Relaxed point defects in CuLa3SiS7 (P63)

Each is one defect in a periodic cell, named by the atoms that it adds and removes. Nearby atoms may have rearranged, and its site needn't be the most stable one. Unless it was free, the lattice is the bulk crystal's, which may come from another functional.

One S vacancy (Cu4La12S27Si4, charge +2), loosely relaxed in r2SCAN:
47
Lattice="10.3582 0 0 5.1791 8.9705 0 0 0 11.7031" pbc="T T T"
La 12.984 6.889 0.004
Cu 10.316 0.001 0.119
S 8.212 0.782 0.136
S 5.529 6.762 0.146
S 1.694 1.422 0.152
La 9.801 3.173 0.194
La 8.211 7.841 0.212
Si 5.16 2.976 0.705
S 3.57 4.202 1.445
S 4.836 1.024 1.521
S 6.998 3.718 1.545
S 10.488 6.026 1.549
S 13.517 7.41 2.957
La 2.489 2.038 3.093
S 9.905 2.201 3.093
La 5.528 5.699 3.067
S 7.216 8.053 3.096
Cu 15.512 8.961 3.083
La 7.209 1.209 3.161
Si 11.489 6.425 3.326
S 5.117 2.992 4.444
S 11.985 4.736 4.479
S 10.713 7.973 4.515
S 5.585 6.731 5.918
Cu 5.191 8.944 5.882
S 8.272 0.744 5.972
S 1.714 1.463 5.96
La 9.816 3.13 6.087
La 8.201 7.937 6.098
La 13.048 6.873 6.259
Si 5.171 3.006 6.554
S 7.056 3.724 7.255
S 10.24 5.938 7.315
S 4.865 1.056 7.369
S 3.664 4.244 7.413
Cu 0.019 0 8.844
S 9.973 2.204 8.867
S 13.84 7.537 8.915
S 7.293 8.2 8.888
La 7.306 1.154 8.985
La 2.523 2.086 9.026
La 5.766 5.756 8.995
Si 10.277 5.961 9.436
S 11.825 4.708 10.209
S 10.614 7.924 10.211
S 5.202 2.981 10.311
S 8.469 5.267 10.331

One S vacancy (Cu4La12S27Si4, charge +1, atomic moments summing to 0.4 μB), loosely relaxed in r2SCAN:
47
Lattice="10.3582 0 0 5.1791 8.9705 0 0 0 11.7031" pbc="T T T"
La 12.983 6.886 0.042
Cu 10.321 0.004 0.114
S 8.214 0.775 0.132
S 5.537 6.766 0.14
S 1.699 1.428 0.158
La 9.806 3.174 0.197
La 8.214 7.846 0.213
Si 5.167 2.982 0.711
S 4.85 1.03 1.521
S 7.009 3.722 1.536
S 3.582 4.208 1.459
S 10.43 6.007 1.543
S 13.516 7.398 2.998
Cu 15.519 8.955 3.048
La 2.5 2.035 3.142
S 9.927 2.193 3.072
La 5.543 5.745 3.07
S 7.238 8.089 3.076
La 7.242 1.19 3.168
Si 11.432 6.385 3.333
S 5.141 3.019 4.444
S 11.912 4.684 4.488
S 10.682 7.979 4.489
S 5.594 6.737 5.934
Cu 5.189 8.946 5.878
S 8.269 0.741 5.985
S 1.717 1.454 5.99
La 9.82 3.145 6.057
La 8.212 7.92 6.069
La 13.042 6.864 6.19
Si 5.175 3.016 6.549
S 7.055 3.725 7.274
S 10.26 5.941 7.326
S 4.863 1.067 7.367
S 3.663 4.248 7.409
Cu 5.187 8.967 8.847
S 9.964 2.203 8.869
S 13.825 7.529 8.9
S 7.289 8.204 8.893
La 7.305 1.143 8.977
La 2.511 2.082 9.021
La 5.761 5.768 8.993
Si 10.291 5.963 9.445
S 11.836 4.709 10.224
S 10.623 7.926 10.221
S 5.199 2.985 10.312
S 8.473 5.267 10.318

One La vacancy (Cu4La11S28Si4, charge -3), loosely relaxed in r2SCAN:
47
Lattice="10.3582 0 0 5.1791 8.9705 0 0 0 11.7031" pbc="T T T"
Cu 10.322 0.041 0.074
S 1.755 1.383 0.074
S 5.568 6.757 0.1
S 8.177 0.676 0.162
La 13.023 6.866 0.152
La 8.235 7.835 0.156
Si 5.185 3.009 0.757
S 4.812 1.06 1.536
S 7.024 3.662 1.526
S 3.629 4.263 1.525
S 10.42 6.201 1.544
La 7.322 1.081 3.036
La 2.363 2.103 2.987
S 7.283 8.193 3.021
Cu 5.162 8.936 3.041
S 9.912 2.158 3.13
La 5.758 5.735 3.094
S 13.831 7.457 3.065
Si 10.387 6.057 3.608
S 11.88 4.749 4.418
S 8.534 5.326 4.386
S 5.152 2.95 4.472
S 10.719 7.968 4.529
Cu 0.022 0.011 5.896
S 1.766 1.459 5.91
S 8.236 0.724 5.971
La 9.796 3.158 5.963
S 5.596 6.757 5.962
La 8.247 7.881 6.036
La 13.047 6.875 6.074
Si 5.18 2.971 6.57
S 7.043 3.683 7.338
S 3.677 4.243 7.395
S 10.335 5.974 7.374
S 4.878 1.057 7.46
S 9.999 2.209 8.718
Cu 0.028 0.012 8.757
S 7.308 8.216 8.83
S 13.858 7.545 8.867
La 5.814 5.779 9.012
La 7.386 1.189 9.106
La 2.447 2.126 9.077
Si 10.335 5.922 9.502
S 11.944 4.759 10.216
S 5.167 3.009 10.348
S 8.506 5.255 10.303
S 10.679 7.91 10.262

One La vacancy (Cu4La11S28Si4, charge -2, atomic moments summing to 0.8 μB), relaxed in r2SCAN:
47
Lattice="10.3582 0 0 5.1791 8.9705 0 0 0 11.7031" pbc="T T T"
Cu 10.308 0.204 0.087
S 1.78 1.383 0.077
S 5.542 6.918 0.098
S 8.153 0.642 0.153
La 12.971 6.808 0.181
La 8.31 7.806 0.174
Si 5.198 3.005 0.737
S 4.834 1.054 1.528
S 7.028 3.676 1.509
S 3.648 4.267 1.505
S 10.404 6.14 1.54
La 2.385 2.105 3.025
S 7.292 8.202 3.034
La 7.325 1.093 3.069
S 9.922 2.157 3.132
La 5.759 5.748 3.105
S 13.827 7.467 3.079
Cu 5.168 8.938 3.091
Si 10.379 6.045 3.611
S 11.878 4.744 4.419
S 8.526 5.323 4.394
S 5.155 2.954 4.459
S 10.713 7.96 4.52
Cu 0.02 0.01 5.919
S 1.767 1.454 5.92
S 8.234 0.725 5.971
La 9.797 3.163 5.977
S 5.602 6.757 5.963
La 8.252 7.874 6.043
La 13.042 6.871 6.082
Si 5.185 2.976 6.559
S 7.047 3.686 7.327
S 4.879 1.055 7.437
S 3.681 4.251 7.378
S 10.325 5.95 7.373
S 9.995 2.192 8.732
Cu 5.206 8.967 8.747
S 13.855 7.53 8.884
S 7.313 8.22 8.863
La 7.386 1.181 9.044
La 2.449 2.132 9.001
La 5.81 5.782 8.973
Si 10.313 5.887 9.497
S 11.921 4.72 10.228
S 10.694 7.878 10.245
S 5.171 3.009 10.328
S 8.479 5.252 10.322

One Cu vacancy (Cu3La12S28Si4, charge -1), loosely relaxed in r2SCAN:
47
Lattice="10.3582 0 0 5.1791 8.9705 0 0 0 11.7031" pbc="T T T"
S 8.152 0.789 0.108
S 1.798 1.539 0.112
S 5.604 6.672 0.102
La 9.806 3.099 0.155
La 13.111 6.941 0.171
La 8.147 7.904 0.158
Si 5.18 2.991 0.72
S 4.833 1.045 1.537
S 7.041 3.661 1.528
S 3.672 4.272 1.536
S 10.368 5.988 1.522
S 9.958 2.206 3.012
S 13.827 7.517 3.021
S 7.291 8.221 3.007
Cu 5.178 8.969 3
La 7.298 1.099 3.072
La 2.496 2.106 3.081
La 5.761 5.776 3.074
Si 10.36 5.984 3.614
S 8.509 5.295 4.428
S 5.178 2.984 4.458
S 11.878 4.726 4.45
S 10.689 7.924 4.46
Cu 10.363 0.013 5.904
S 5.579 6.769 5.945
S 8.247 0.763 5.955
S 1.721 1.463 5.951
La 9.793 3.195 6.039
La 8.229 7.865 6.044
La 13.049 6.884 6.055
Si 5.18 2.99 6.558
S 4.848 1.049 7.392
S 7.033 3.678 7.363
S 3.662 4.249 7.383
S 10.36 5.989 7.394
Cu 15.532 8.967 8.809
S 9.958 2.205 8.874
S 13.821 7.519 8.877
S 7.284 8.217 8.878
La 7.295 1.109 9.04
La 2.498 2.103 9.042
La 5.752 5.772 9.029
Si 10.355 5.987 9.504
S 5.183 2.993 10.317
S 11.887 4.742 10.308
S 8.511 5.272 10.294
S 10.663 7.932 10.323

One Si vacancy (Cu4La12S28Si3, charge -4), loosely relaxed in r2SCAN:
47
Lattice="10.3582 0 0 5.1791 8.9705 0 0 0 11.7031" pbc="T T T"
Cu 0.007 0.009 0.056
S 8.251 0.784 0.107
S 1.743 1.442 0.105
S 5.546 6.753 0.098
La 9.872 3.323 0.237
La 12.862 6.894 0.267
La 8.304 7.688 0.252
Si 5.181 2.984 0.735
S 10.35 5.969 1.371
S 7.029 3.678 1.523
S 3.667 4.245 1.537
S 4.852 1.046 1.555
S 9.974 2.193 2.998
S 13.81 7.527 3.003
S 7.281 8.193 3.006
Cu 5.177 8.957 2.988
La 7.243 1.106 3.254
La 2.528 2.146 3.256
La 5.786 5.717 3.252
S 5.178 2.986 4.54
S 12.092 4.565 4.489
S 8.257 5.171 4.478
S 10.721 8.199 4.512
La 9.877 3.358 5.828
La 12.861 6.862 5.84
La 8.337 7.696 5.825
Cu 0.012 0.014 5.946
S 8.3 0.844 5.998
S 1.779 1.374 6.003
S 5.479 6.767 5.982
Si 5.178 2.988 6.641
S 10.368 5.981 7.349
S 7.02 3.69 7.437
S 4.863 1.052 7.463
S 3.655 4.233 7.456
S 9.995 2.224 8.848
S 7.29 8.168 8.849
Cu 5.179 8.965 8.825
S 13.785 7.537 8.852
La 7.352 1.131 8.964
La 2.501 2.034 8.979
La 5.695 5.805 8.964
Si 10.359 5.978 9.455
S 11.919 4.732 10.209
S 8.492 5.243 10.175
S 10.65 7.955 10.214
S 5.185 2.98 10.34

One Si vacancy (Cu4La12S28Si3, charge -3, atomic moments summing to 0.7 μB), relaxed in r2SCAN:
47
Lattice="10.3582 0 0 5.1791 8.9705 0 0 0 11.7031" pbc="T T T"
Cu 10.363 0.01 0.06
S 8.25 0.786 0.102
S 1.742 1.439 0.108
S 5.544 6.757 0.098
La 9.874 3.33 0.25
La 12.854 6.888 0.273
La 8.306 7.687 0.259
Si 5.185 2.982 0.73
S 10.332 5.97 1.394
S 7.031 3.687 1.518
S 3.661 4.242 1.522
S 4.85 1.043 1.551
S 9.964 2.194 3.025
S 13.803 7.526 3.019
S 7.281 8.198 3.039
Cu 5.176 8.957 2.985
La 7.263 1.109 3.193
La 2.518 2.155 3.219
La 5.752 5.74 3.186
S 5.193 2.997 4.516
S 12.069 4.559 4.489
S 8.28 5.245 4.5
S 10.74 8.215 4.562
La 9.905 3.33 5.862
La 12.878 6.82 5.865
La 8.345 7.758 5.89
Cu 5.18 8.921 5.942
S 8.303 0.805 5.97
S 1.73 1.369 5.998
S 5.504 6.726 5.966
Si 5.184 3.002 6.62
S 10.362 5.977 7.345
S 4.858 1.069 7.449
S 7.039 3.696 7.397
S 3.661 4.237 7.447
S 9.988 2.218 8.848
Cu 5.179 8.96 8.831
S 13.789 7.533 8.856
S 7.289 8.172 8.855
La 7.352 1.126 8.969
La 2.5 2.041 8.994
La 5.702 5.799 8.978
Si 10.355 5.978 9.453
S 11.912 4.73 10.211
S 8.49 5.241 10.175
S 10.648 7.953 10.213
S 5.194 2.976 10.332

One interstitial S atom (Cu4La12S29Si4, charge -2), loosely relaxed in r2SCAN:
49
Lattice="10.3582 0 0 5.1791 8.9705 0 0 0 11.7031" pbc="T T T"
S 8.28 0.635 0.053
S 1.681 1.457 0.132
S 5.733 6.696 0.129
La 13.23 6.787 0.101
Cu 5.25 8.895 0.076
La 9.671 3.094 0.194
La 8.438 7.761 0.304
Si 4.986 2.944 0.656
S 6.88 3.405 1.408
S 4.651 1.058 1.518
S 3.611 4.282 1.554
S 11.09 7.273 1.743
S 8.907 5.373 1.894
La 7.18 0.734 2.976
S 9.825 2.118 3.034
La 2.389 2.131 3.111
La 6.083 5.675 3.086
S 14.053 7.342 3.129
S 7.363 8.277 3.147
Cu 5.23 8.932 3.113
Si 10.228 6.124 3.475
S 11.716 4.739 4.251
S 5.17 2.927 4.446
S 10.659 7.92 4.7
S 8.476 5.419 4.826
La 13.088 6.752 5.936
S 8.192 0.662 5.97
S 1.656 1.495 5.998
La 9.701 3.157 5.97
S 5.617 6.736 6.037
Cu 15.515 8.948 5.961
La 8.219 7.918 6.136
Si 5.143 2.951 6.535
S 4.789 1.042 7.417
S 6.996 3.591 7.378
S 3.633 4.22 7.352
S 10.51 5.831 7.398
S 13.851 7.428 8.849
Cu 5.172 8.926 8.848
La 7.282 0.996 8.915
S 9.895 2.158 8.864
La 5.801 5.757 8.941
S 7.295 8.213 8.933
La 2.42 2.085 9.001
Si 10.406 5.897 9.472
S 8.519 5.236 10.191
S 10.723 7.873 10.19
S 5.051 2.958 10.261
S 11.833 4.636 10.437

One interstitial S atom (Cu4La12S29Si4, charge -1, atomic moments summing to 0.7 μB), loosely relaxed in r2SCAN:
49
Lattice="10.3582 0 0 5.1791 8.9705 0 0 0 11.7031" pbc="T T T"
S 8.259 0.624 0.068
S 1.688 1.442 0.124
La 9.687 3.06 0.146
S 5.731 6.7 0.128
La 13.236 6.765 0.055
Cu 5.231 8.896 0.08
La 8.377 7.841 0.234
Si 5.049 2.977 0.684
S 4.701 1.073 1.519
S 6.945 3.466 1.48
S 3.629 4.287 1.556
S 9.077 5.426 1.787
S 11.072 7.106 1.753
La 7.192 0.809 3.015
S 9.837 2.133 3.038
La 2.419 2.126 3.121
La 5.97 5.724 3.101
S 13.978 7.388 3.111
S 7.338 8.265 3.108
Cu 5.209 8.938 3.096
Si 10.237 6.073 3.563
S 11.733 4.715 4.31
S 5.161 2.93 4.45
S 10.641 7.916 4.695
S 8.454 5.379 4.751
Cu 15.509 8.943 5.95
S 8.189 0.665 5.965
S 1.663 1.473 5.984
La 9.707 3.141 6
S 5.598 6.732 6.006
La 13.062 6.762 5.985
La 8.21 7.898 6.146
Si 5.143 2.947 6.541
S 4.791 1.035 7.42
S 7.001 3.593 7.369
S 3.637 4.22 7.36
S 10.45 5.852 7.398
La 7.275 1.005 8.92
S 9.899 2.15 8.874
La 5.798 5.742 8.934
S 13.852 7.431 8.851
S 7.298 8.207 8.937
Cu 5.176 8.922 8.851
La 2.437 2.092 8.983
Si 10.381 5.897 9.479
S 8.5 5.237 10.214
S 10.727 7.863 10.221
S 5.104 2.975 10.29
S 11.83 4.626 10.399

One interstitial La atom (Cu4La13S28Si4, charge +3), loosely relaxed in r2SCAN:
49
Lattice="10.3582 0 0 5.1791 8.9705 0 0 0 11.7031" pbc="T T T"
La 9.672 3.339 0.021
S 5.661 6.748 0.019
La 12.976 6.842 0.036
S 8.001 0.832 0.083
La 8.604 7.683 0.541
Si 5.133 3.029 0.65
La 10.257 0.117 1.467
S 7.003 3.701 1.463
S 3.639 4.326 1.472
S 10.552 5.833 1.549
S 4.773 1.13 1.581
S 9.889 2.398 3.001
S 13.777 7.475 3.063
S 7.265 8.303 3.112
La 7.188 1.201 3.191
La 2.48 2.275 3.198
La 5.697 5.544 3.187
Si 10.39 5.976 3.663
Cu 5.242 8.246 4.183
S 8.481 5.359 4.371
S 10.673 7.962 4.373
S 5.112 2.971 4.46
S 11.873 4.751 4.54
S 8.191 0.825 5.99
S 1.688 1.585 5.955
S 5.524 6.815 5.955
La 8.232 7.938 5.97
La 9.728 3.299 6.062
La 12.952 6.946 6.106
Cu 10.326 0.194 6.318
Si 5.129 3.035 6.575
S 4.795 1.078 7.344
S 6.984 3.75 7.311
S 3.615 4.316 7.34
S 10.266 6.097 7.341
S 7.14 8.282 8.635
Cu 10.151 0.091 8.768
La 2.467 2.155 8.89
S 9.857 2.303 8.883
La 5.692 5.791 8.906
S 13.718 7.533 8.907
La 7.189 1.195 8.952
Si 10.287 6.081 9.428
S 11.793 4.77 10.191
S 5.114 3.037 10.266
S 8.435 5.444 10.271
S 10.617 8.005 10.307
Cu 6.455 8.592 10.675
S 1.79 1.55 11.69

One interstitial La atom (Cu4La13S28Si4, charge +2, atomic moments summing to 0.5 μB), loosely relaxed in r2SCAN:
49
Lattice="10.3582 0 0 5.1791 8.9705 0 0 0 11.7031" pbc="T T T"
La 9.647 3.311 0.037
S 5.674 6.734 0.044
La 12.966 6.878 0.05
S 7.996 0.827 0.056
Si 5.117 3.009 0.647
La 8.594 7.655 0.551
S 6.995 3.661 1.446
La 10.242 0.136 1.479
S 3.637 4.321 1.461
S 10.564 5.828 1.55
S 4.76 1.119 1.586
S 9.881 2.407 3.04
La 5.746 5.589 3.114
S 13.772 7.478 3.093
S 7.28 8.31 3.109
La 7.179 1.21 3.193
La 2.461 2.283 3.199
Si 10.399 5.983 3.658
Cu 5.271 8.226 4.184
S 8.488 5.377 4.371
S 10.67 7.969 4.373
S 5.109 3 4.457
S 11.875 4.758 4.543
S 8.183 0.824 5.996
S 1.689 1.584 5.964
La 9.718 3.297 6.036
S 5.545 6.818 5.965
La 8.234 7.943 5.974
La 12.984 6.946 6.087
Cu 10.322 0.194 6.312
Si 5.124 3.045 6.57
S 4.797 1.089 7.342
S 6.982 3.753 7.311
S 3.614 4.325 7.344
S 10.282 6.1 7.337
S 7.147 8.277 8.652
Cu 10.158 0.089 8.767
La 2.457 2.159 8.892
S 9.872 2.303 8.865
La 5.695 5.793 8.914
S 13.729 7.527 8.912
La 7.195 1.192 8.967
Si 10.283 6.076 9.425
S 11.788 4.776 10.202
S 5.096 3.023 10.261
S 8.431 5.422 10.254
S 10.604 8.003 10.294
Cu 6.437 8.574 10.689
S 1.783 1.542 11.686

One interstitial Cu atom (Cu5La12S28Si4, charge +1), relaxed in r2SCAN:
49
Lattice="10.3582 0 0 5.1791 8.9705 0 0 0 11.7031" pbc="T T T"
S 8.269 0.801 0.131
S 5.579 6.752 0.13
Cu 5.209 8.963 0.066
S 1.72 1.458 0.151
La 9.827 3.235 0.234
La 13.063 6.871 0.226
La 8.217 7.847 0.222
Si 5.174 3.059 0.824
S 7.043 3.72 1.568
S 3.626 4.286 1.568
S 10.385 6.035 1.551
S 4.814 1.092 1.712
Cu 10.362 0.03 3.016
S 9.957 2.245 3.065
S 13.826 7.551 3.052
S 7.291 8.237 3.065
La 7.327 1.14 3.22
La 2.454 2.128 3.211
La 5.749 5.81 3.189
Si 10.376 6.022 3.661
S 8.525 5.321 4.445
S 5.168 3.034 4.494
S 11.897 4.753 4.465
S 10.713 7.953 4.505
Cu 0.04 0.022 5.937
S 8.288 0.775 5.984
S 1.744 1.481 6.005
S 5.599 6.779 6.006
La 9.828 3.238 6.062
La 13.062 6.879 6.086
La 8.26 7.881 6.072
Si 5.189 3.026 6.592
S 4.879 1.076 7.402
S 7.056 3.724 7.364
S 3.68 4.272 7.448
S 10.389 5.984 7.418
La 7.404 1.136 8.842
Cu 0.035 0.006 8.863
S 10.007 2.229 8.895
S 13.846 7.532 8.924
S 7.319 8.208 8.914
La 2.52 2.086 9.007
La 5.775 5.802 8.983
Si 10.37 5.936 9.51
S 10.645 7.959 10.229
S 11.909 4.727 10.342
S 8.516 5.278 10.312
S 5.223 2.794 10.427
Cu 6.034 0.705 11.595

One interstitial Si atom (Cu4La12S28Si5, charge +4), loosely relaxed in r2SCAN:
49
Lattice="10.3582 0 0 5.1791 8.9705 0 0 0 11.7031" pbc="T T T"
La 9.764 3.362 0.069
La 12.943 6.748 0.093
S 8.246 0.735 0.214
S 1.705 1.53 0.15
S 5.56 6.749 0.159
La 8.307 7.845 0.194
Si 5.176 3.01 0.678
S 4.843 1.061 1.519
S 7.04 3.66 1.497
S 3.66 4.282 1.499
S 10.361 5.962 1.506
Si 9.689 0.224 1.747
S 9.866 2.051 2.881
S 13.843 7.713 2.882
S 7.44 8.149 3.03
La 2.583 2.136 3.105
La 5.799 5.715 3.13
La 6.987 1.255 3.382
Si 10.342 5.918 3.615
Cu 0.416 0.027 3.846
S 11.859 4.665 4.42
S 8.49 5.188 4.396
S 10.699 7.856 4.449
S 5.044 3.103 4.477
S 1.599 1.398 5.863
S 5.491 6.754 5.919
S 8.167 0.772 6.038
La 8.201 7.814 6.03
La 9.769 3.244 6.172
La 12.94 6.837 6.153
Cu 15.425 8.939 6.201
Si 5.082 3.028 6.593
S 4.756 1.052 7.319
S 6.959 3.706 7.329
S 3.553 4.26 7.403
S 10.29 6.015 7.354
Cu 10.302 0 8.863
La 7.19 1.125 8.88
S 9.889 2.206 8.945
S 13.767 7.525 8.941
S 7.224 8.224 8.925
La 2.501 2.077 8.992
La 5.697 5.759 8.958
Si 10.3 6.033 9.446
S 11.819 4.718 10.196
S 8.444 5.351 10.235
S 5.168 2.988 10.29
S 10.668 7.966 10.281
Cu 5.365 8.928 11.4

One interstitial Si atom (Cu4La12S28Si5, charge +3, atomic moments summing to 0.7 μB), loosely relaxed in r2SCAN:
49
Lattice="10.3582 0 0 5.1791 8.9705 0 0 0 11.7031" pbc="T T T"
S 1.74 1.539 0.091
La 9.767 3.293 0.078
S 5.569 6.721 0.071
La 12.96 6.789 0.082
S 8.262 0.726 0.236
La 8.254 7.855 0.154
Si 5.191 3.017 0.659
S 4.83 1.067 1.485
S 7.038 3.671 1.501
S 3.676 4.303 1.472
S 10.333 5.959 1.488
Si 9.797 0.128 1.926
S 13.725 7.633 2.907
S 9.832 2.072 2.993
S 7.406 8.184 3.042
La 2.614 2.181 3.056
La 5.78 5.771 3.096
La 7.005 1.211 3.303
Si 10.315 5.932 3.592
Cu 0.577 0.294 4.059
S 11.829 4.665 4.399
S 8.466 5.219 4.391
S 10.669 7.866 4.44
S 5.078 3.099 4.455
S 1.614 1.41 5.895
S 5.499 6.745 5.919
S 8.144 0.751 6.031
La 8.203 7.812 6.032
La 9.735 3.219 6.129
La 12.942 6.825 6.115
Cu 15.393 8.911 6.304
Si 5.093 3.018 6.574
S 4.772 1.05 7.318
S 6.966 3.691 7.322
S 10.297 5.988 7.34
S 3.56 4.247 7.379
La 7.208 1.114 8.911
S 9.89 2.201 8.919
La 5.692 5.76 8.939
S 13.76 7.519 8.905
S 7.24 8.209 8.876
Cu 15.486 8.962 8.895
La 2.49 2.073 8.984
Si 10.302 6.005 9.437
S 11.823 4.713 10.206
S 8.451 5.32 10.231
S 5.175 2.99 10.272
S 10.654 7.948 10.262
Cu 5.304 8.955 11.496

S in place of one La atom (Cu4La11S29Si4, charge +1), loosely relaxed in r2SCAN:
48
Lattice="10.3582 0 0 5.1791 8.9705 0 0 0 11.7031" pbc="T T T"
Cu 10.358 0.024 0.047
S 8.173 0.793 0.146
S 5.53 6.809 0.114
S 1.748 1.47 0.19
La 12.956 6.722 0.198
La 8.319 7.65 0.217
S 9.9 2.118 0.494
Si 5.163 3.018 0.708
S 4.764 1.042 1.472
S 6.988 3.647 1.536
S 3.611 4.241 1.53
S 10.388 6.024 1.559
S 9.959 2.093 2.588
S 13.768 7.511 3.035
S 7.292 8.191 3.043
Cu 5.17 8.876 3.009
La 7.135 1.079 3.167
La 2.58 2.089 3.178
La 5.734 5.726 3.157
Si 10.335 5.994 3.634
S 8.493 5.254 4.434
S 5.159 2.984 4.461
S 11.819 4.691 4.461
S 10.651 7.936 4.512
Cu 10.33 0.048 5.839
S 8.257 0.883 5.869
S 1.672 1.505 5.9
S 5.544 6.8 5.953
La 13.011 6.918 6.073
La 8.2 7.856 6.079
La 9.804 3.344 6.247
Si 5.147 3.012 6.568
S 7.002 3.729 7.342
S 4.827 1.071 7.383
S 3.64 4.287 7.354
S 10.356 6.076 7.423
Cu 10.368 0.04 8.765
La 7.298 1.192 8.923
S 9.964 2.219 8.904
S 13.818 7.603 8.87
S 7.292 8.27 8.899
La 2.491 2.155 8.957
La 5.766 5.822 8.977
Si 10.355 5.953 9.544
S 11.938 4.725 10.231
S 5.149 3.015 10.31
S 8.51 5.266 10.305
S 10.721 7.945 10.346

S in place of one La atom (Cu4La11S29Si4, charge -1), loosely relaxed in r2SCAN:
48
Lattice="10.3582 0 0 5.1791 8.9705 0 0 0 11.7031" pbc="T T T"
Cu 10.241 0.033 0.039
S 1.461 1.564 0.009
S 5.577 6.819 0.095
S 8.104 0.687 0.151
La 13.041 6.897 0.234
La 8.255 7.756 0.201
S 10.913 3.439 0.313
Si 5.175 3.033 0.725
S 4.717 1.086 1.481
S 7.015 3.661 1.508
S 3.664 4.309 1.53
S 10.407 6.278 1.559
La 7.275 1.089 3.02
La 2.365 2.172 3.031
S 7.276 8.233 2.988
Cu 15.507 8.95 3.029
S 9.889 2.165 3.084
La 5.758 5.739 3.099
S 13.823 7.474 3.074
Si 10.362 6.063 3.637
S 11.853 4.753 4.423
S 8.51 5.332 4.392
S 5.144 2.956 4.455
S 10.703 7.965 4.551
Cu 0.01 0 5.902
S 1.757 1.443 5.902
S 8.23 0.72 5.951
La 9.754 3.14 5.95
S 5.6 6.756 5.973
La 8.242 7.866 6.031
La 13.049 6.885 6.067
Si 5.188 2.963 6.55
S 7.035 3.679 7.337
S 4.891 1.03 7.416
S 3.662 4.243 7.36
S 10.377 5.842 7.447
S 10 2.159 8.696
La 2.471 2.054 8.848
Cu 5.168 8.921 8.771
S 13.798 7.481 8.906
S 7.299 8.209 8.883
La 5.766 5.752 8.984
La 7.37 1.191 9.083
Si 10.165 5.895 9.533
S 5.109 3.011 10.312
S 10.66 7.823 10.279
S 11.792 4.584 10.439
S 8.402 5.203 10.372

S in place of one La atom (Cu4La11S29Si4, charge -3), loosely relaxed in r2SCAN:
48
Lattice="10.3582 0 0 5.1791 8.9705 0 0 0 11.7031" pbc="T T T"
Cu 10.34 0.011 0.098
S 1.76 1.361 0.069
S 5.588 6.728 0.126
La 13.037 6.844 0.203
La 8.233 7.865 0.229
S 8.199 0.636 0.255
Si 5.117 3.016 0.83
S 4.798 1.043 1.575
S 3.566 4.27 1.587
S 10.405 6.192 1.553
S 6.903 3.648 1.72
La 2.366 2.078 3.018
S 7.265 8.164 3.048
Cu 15.512 8.937 3.046
La 7.311 1.078 3.092
S 9.921 2.165 3.111
S 13.823 7.461 3.099
La 5.705 5.73 3.176
Si 10.392 6.054 3.621
S 11.904 4.765 4.425
S 8.545 5.328 4.413
S 5.154 2.931 4.531
S 10.714 7.968 4.539
Cu 0.052 0.018 5.899
S 8.264 0.749 5.947
S 1.847 1.414 5.876
La 9.85 3.139 5.914
S 5.604 6.762 6.004
La 13.061 6.925 6.095
La 8.274 7.855 6.067
Si 5.208 2.952 6.623
S 7.068 3.721 7.36
S 3.676 4.219 7.417
S 10.445 5.999 7.352
S 4.968 1.042 7.525
S 10.178 2.093 8.506
Cu 5.279 8.879 8.707
S 13.857 7.554 8.912
S 7.381 8.107 8.867
La 5.731 5.745 9.026
La 2.528 2.041 9.071
La 7.511 1.376 9.251
Si 10.524 5.987 9.457
S 8.533 5.325 10.149
S 11.952 4.716 10.261
S 10.711 7.929 10.305
S 5.103 3.026 10.417
S 8.672 3.459 10.948

S in place of one La atom (Cu4La11S29Si4, charge -5), loosely relaxed in r2SCAN:
48
Lattice="10.3582 0 0 5.1791 8.9705 0 0 0 11.7031" pbc="T T T"
Cu 15.414 8.926 0.028
S 5.566 6.71 0.086
La 8.209 7.856 0.133
S 8.08 0.521 0.178
La 12.868 6.684 0.21
Si 5.2 3.052 0.717
S 10.726 4.196 1.266
S 4.635 1.165 1.464
S 7.046 3.547 1.525
S 3.708 4.317 1.519
S 10.589 7.267 1.935
La 2.034 2.24 2.731
Si 10.431 5.382 2.93
S 7.252 8.227 2.974
La 7.049 0.772 3.062
La 5.827 5.682 3.077
S 13.831 7.282 3.172
Cu 5.104 8.788 3.175
S 9.645 1.918 3.307
S 8.621 5.28 4.121
S 11.849 4.681 4.397
S 5.219 2.959 4.473
S 10.809 8.166 4.914
S 1.745 1.48 5.89
La 9.72 3.103 5.926
S 5.668 6.716 5.939
La 8.329 7.921 5.903
La 12.974 6.853 6.05
Cu 5.229 8.937 5.959
S 8.266 0.663 6.124
Si 5.208 2.984 6.555
S 10.181 5.884 7.31
S 7.066 3.671 7.358
S 3.699 4.263 7.351
S 4.854 1.125 7.528
S 9.966 2.196 8.733
S 7.319 8.21 8.784
Cu 5.204 8.965 8.755
S 13.87 7.506 8.894
La 2.425 2.124 8.954
La 5.819 5.794 8.967
La 7.381 1.122 9.105
Si 10.264 5.879 9.425
S 11.984 4.775 9.953
S 10.642 7.852 10.183
S 5.163 3.047 10.31
S 8.484 5.243 10.347
S 1.659 1.317 11.625

S in place of one La atom (Cu4La11S29Si4, charge -2, atomic moments summing to 0.7 μB), loosely relaxed in r2SCAN:
48
Lattice="10.3582 0 0 5.1791 8.9705 0 0 0 11.7031" pbc="T T T"
Cu 10.36 0.02 0.1
S 1.768 1.388 0.089
S 5.608 6.738 0.123
S 8.214 0.639 0.224
La 13.053 6.847 0.225
La 8.238 7.895 0.247
Si 5.153 3.007 0.792
S 10.4 6.192 1.549
S 4.823 1.056 1.575
S 6.997 3.661 1.575
S 3.624 4.269 1.577
La 2.374 2.104 3.032
La 7.328 1.075 3.085
S 9.921 2.161 3.143
La 5.756 5.737 3.142
S 13.841 7.458 3.106
S 7.283 8.191 3.07
Cu 5.167 8.938 3.078
Si 10.384 6.054 3.619
S 11.889 4.758 4.423
S 8.535 5.327 4.417
S 5.175 2.945 4.498
S 10.714 7.966 4.54
Cu 0.036 0.016 5.935
S 1.794 1.439 5.948
La 9.82 3.156 5.941
S 8.256 0.745 5.99
S 5.603 6.76 5.995
La 13.058 6.904 6.079
La 8.259 7.871 6.067
Si 5.198 2.958 6.595
S 7.049 3.699 7.374
S 3.659 4.215 7.389
S 10.416 5.985 7.37
S 4.922 1.038 7.484
S 10.088 2.152 8.663
Cu 5.243 8.924 8.78
S 13.838 7.554 8.902
S 7.343 8.114 8.892
La 5.681 5.756 8.993
La 2.525 2.052 9.07
La 7.397 1.252 9.188
Si 10.557 5.982 9.463
S 8.544 5.271 10.127
S 11.989 4.721 10.261
S 10.698 7.919 10.311
S 5.121 3.006 10.38
S 8.777 3.387 10.895
